Relaxed surfaces of KGeAl2As (P63mc)

Miller indices refer to the conventional cell with roughly a = 4.1 Å, c = 16.4 Å. A slab's termination, or an adsorbate's site, needn't be the most stable one. Unless it was free, the lattice is the bulk crystal's, which may come from another functional.

A (0001) slab (8 Al, 4 As, 4 Ge and 4 K atoms), relaxed in r2SCAN+rVV10 with the first 10 atoms held:
20
Lattice="4.1253 0 0 0 7.1452 0 0 0 31.9101" pbc="T T F"
Al 0 2.382 12.655
Al 2.063 5.954 12.655
As 2.063 1.191 13.562
As 0 4.763 13.562
K 0 0 15.955
K 2.063 3.573 15.955
Ge 2.063 1.191 18.309
Ge 0 4.763 18.309
Al 0 2.382 18.979
Al 2.063 5.954 18.979
K 0 7.128 8.05
Ge 0 2.387 10.109
Ge 2.063 5.932 10.135
Al 2.063 1.203 10.823
Al 0 4.734 10.783
Al 2.063 1.162 20.842
Al 0 4.789 20.83
As 0 2.365 21.729
As 2.063 5.966 21.751
K 2.063 3.56 23.8

A (10-10) slab (12 Al, 6 As, 6 Ge and 6 K atoms), relaxed in r2SCAN+rVV10 with the first 12 atoms held:
30
Lattice="4.1253 0 0 0 16.3501 0 0 0 26.2777" pbc="T T F"
K 2.063 0.001 11.353
K 2.063 8.176 11.353
Ge 0 2.356 12.543
Al 0 4.877 12.543
Al 0 11.2 12.543
As 0 13.958 12.543
Al 2.063 3.025 13.734
As 2.063 5.783 13.734
Ge 2.063 10.531 13.734
Al 2.063 13.052 13.734
K 0 0.001 14.925
K 0 8.176 14.925
K 0 16.344 7.651
Ge 2.063 2.397 8.727
As 2.063 13.96 8.931
Al 2.063 4.705 9.303
Al 2.063 11.541 9.261
Al 0 2.916 10.11
Ge 0 10.55 10.058
As 0 5.785 10.188
Al 0 13.202 10.192
Al 2.063 5.027 16.086
As 2.063 13.96 16.09
Ge 2.063 2.375 16.22
Al 2.063 11.091 16.168
Al 0 3.366 17.016
Al 0 12.88 16.975
As 0 5.785 17.346
Ge 0 10.572 17.551
K 2.063 8.169 18.627

A (0001) slab (4 Al, 2 As, 2 Ge and 2 K atoms), relaxed in r2SCAN+rVV10 with the first 3 atoms held:
10
Lattice="4.1253 0 0 -2.0626 3.5726 0 0 0 29.5169" pbc="T T F"
Al 0 2.382 12.655
As 2.063 1.191 13.562
K 0 0 15.955
K 0 0 7.879
Ge 0 2.382 10.129
Al 2.063 1.191 10.843
Ge 2.063 1.191 18.235
Al 0 2.382 19.098
Al 2.063 1.191 20.871
As 0 2.382 21.7

A (10-12) slab (16 Al, 8 As, 8 Ge and 8 K atoms), relaxed in r2SCAN+rVV10 with the first 17 atoms held:
40
Lattice="4.1253 0 0 0 17.8432 0 0 0 27.8446" pbc="T T F"
Al 0 2.561 12.063
Ge 0 8.696 12.145
K 2.063 6.061 12.293
K 0 14.983 12.293
Al 2.063 0.387 12.413
As 2.063 12.313 12.426
Al 0 11.006 13.154
As 2.063 2.915 13.517
Ge 2.063 16.664 14.327
Al 0 8.355 14.595
Al 2.063 1.13 15.337
Ge 2.063 7.265 15.418
K 0 4.631 15.567
K 2.063 13.552 15.567
As 0 10.883 15.7
Al 0 16.8 15.686
Al 2.063 9.575 16.428
Ge 2.063 1.922 7.598
Al 0 11.393 8.425
K 2.063 16.567 8.727
Ge 2.063 10.151 8.756
K 0 7.511 8.875
Al 0 1.848 9.053
Al 2.063 3.777 9.083
As 0 13.723 9.113
Al 2.063 12.553 9.967
As 0 4.452 10.364
Ge 0 0.255 11.032
Al 2.063 9.812 11.302
As 0 1.506 16.739
Ge 0 15.155 17.66
Al 2.063 6.807 17.862
Al 0 17.715 18.617
Al 2.063 15.813 18.785
K 0 12.08 18.927
Ge 0 5.848 18.956
As 2.063 9.559 18.969
K 2.063 3.175 19.17
Al 0 8.189 19.329
As 2.063 0.009 20.038

A (10-11) slab (12 Al, 6 As, 6 Ge and 6 K atoms), relaxed in r2SCAN+rVV10 with the first 13 atoms held:
30
Lattice="4.1253 0 0 2.0626 16.7359 0 0 0 26.1015" pbc="T T F"
As 4.125 5.141 11.341
Al 2.063 10.687 11.334
K 4.125 15.974 11.27
As 2.063 13.382 11.923
Ge 4.125 9.779 12.355
Ge 4.125 1.284 12.936
Al 4.125 12.242 12.893
K 2.063 7.225 13.015
Al 4.125 3.747 13.474
Al 2.063 1.684 14.243
As 2.063 4.379 14.831
Al 4.125 9.925 14.824
K 2.063 15.212 14.76
K 0 0 7.68
Al 4.125 11.705 8.153
As 4.125 14.127 8.391
Ge 2.063 10.562 8.731
Ge 2.063 2.141 9.206
K 4.125 8.064 9.436
Al 2.063 13.13 9.476
Al 2.063 4.289 10.213
Al 4.125 2.357 10.687
As 4.125 12.67 15.36
Ge 2.063 9.054 16.012
Al 2.063 11.428 16.024
Ge 2.063 0.419 16.437
K 4.125 6.466 16.879
Al 2.063 3.062 16.954
Al 4.125 1.255 17.412
As 4.125 3.495 18.302
